Relaxed point defects in Rb2NaInAs2 (Ibam)

Each is one defect in a periodic cell, named by the atoms that it adds and removes. Nearby atoms may have rearranged, and its site needn't be the most stable one. Unless it was free, the lattice is the bulk crystal's, which may come from another functional.

Na in place of one In atom (As32In15Na17Rb32, charge -2), relaxed in r2SCAN+rVV10:
96
Lattice="13.6949 0 0 6.8474 0 -13.6328 0 15.7268 0" pbc="T T T"
Rb 18.78 2.698 -13.564
Rb 15.297 5.066 -13.629
Rb 12.089 10.662 -13.63
Rb 8.605 13.034 -13.562
Na 6.845 0.004 -11.927
In 13.693 0.001 -11.932
Na 17.187 0.002 -11.929
Na 6.849 7.865 -11.929
In 10.273 7.864 -11.93
Na 13.697 7.864 -11.929
In 17.116 7.864 -11.93
Na 10.204 15.725 -11.924
Rb 8.605 2.699 -10.299
Rb 18.782 13.032 -10.301
As 12.201 1.513 -10.22
Rb 15.551 2.724 -10.214
Rb 5.242 5.095 -10.209
Rb 12.091 5.064 -10.234
As 8.78 6.346 -10.226
As 15.611 6.356 -10.222
As 11.776 9.372 -10.224
As 18.609 9.382 -10.227
Rb 8.449 10.633 -10.203
Rb 15.298 10.664 -10.23
Rb 11.837 13.002 -10.211
As 15.184 14.216 -10.222
As 5.233 1.638 -10.092
As 8.461 14.09 -10.092
In 6.849 0 -8.656
In 13.694 0 -8.509
Na 17.11 0.032 -8.513
Na 6.845 7.863 -8.524
In 10.274 7.856 -8.52
Na 13.691 7.865 -8.52
In 17.112 7.872 -8.519
Na 10.278 15.697 -8.508
As 8.358 1.514 -6.837
As 15.167 1.512 -6.789
Rb 5.018 2.734 -6.797
Rb 11.847 2.71 -6.806
Rb 8.436 5.077 -6.845
Rb 15.307 5.078 -6.815
As 11.775 6.33 -6.821
As 4.914 6.367 -6.806
As 8.779 9.361 -6.806
As 15.613 9.398 -6.821
Rb 5.256 10.65 -6.846
Rb 12.081 10.65 -6.816
Rb 8.674 12.99 -6.798
Rb 15.54 13.018 -6.809
As 5.336 14.213 -6.839
As 12.22 14.217 -6.789
In 6.846 0 -5.175
Na 10.271 0.001 -5.109
In 13.693 0 -5.055
In 10.271 7.837 -5.114
In 3.423 7.892 -5.114
Na 6.849 7.864 -5.108
Na 13.697 7.865 -5.116
Na 3.425 15.725 -5.111
As 5.376 1.513 -3.439
As 12.185 1.515 -3.391
Rb 1.826 2.735 -3.433
Rb 8.693 2.71 -3.423
Rb 5.233 5.077 -3.415
Rb 12.105 5.077 -3.385
As 8.766 6.329 -3.407
As 1.931 6.367 -3.421
As 4.927 9.398 -3.407
As 11.76 9.362 -3.423
Rb 8.457 10.651 -3.412
Rb 15.283 10.651 -3.381
Rb 4.999 13.017 -3.42
Rb 11.865 12.99 -3.433
As 8.317 14.217 -3.44
As 15.202 14.213 -3.39
Na 3.43 0.034 -1.718
In 6.847 0.001 -1.72
In 3.427 7.872 -1.709
Na 6.845 7.863 -1.709
In 10.264 7.856 -1.709
Na 13.691 7.865 -1.703
Na 10.263 15.697 -1.719
In 13.692 0 -1.572
As 1.613 1.636 -0.135
As 12.078 14.092 -0.137
As 8.34 1.512 -0.009
Rb 4.986 2.724 -0.016
Rb 1.603 5.095 -0.023
As 11.761 6.347 -0.002
As 4.929 6.358 -0.005
As 1.932 9.382 -0.001
As 8.764 9.371 -0.005
Rb 12.089 10.633 -0.023
Rb 8.703 13.002 -0.02
As 5.352 14.216 -0.009
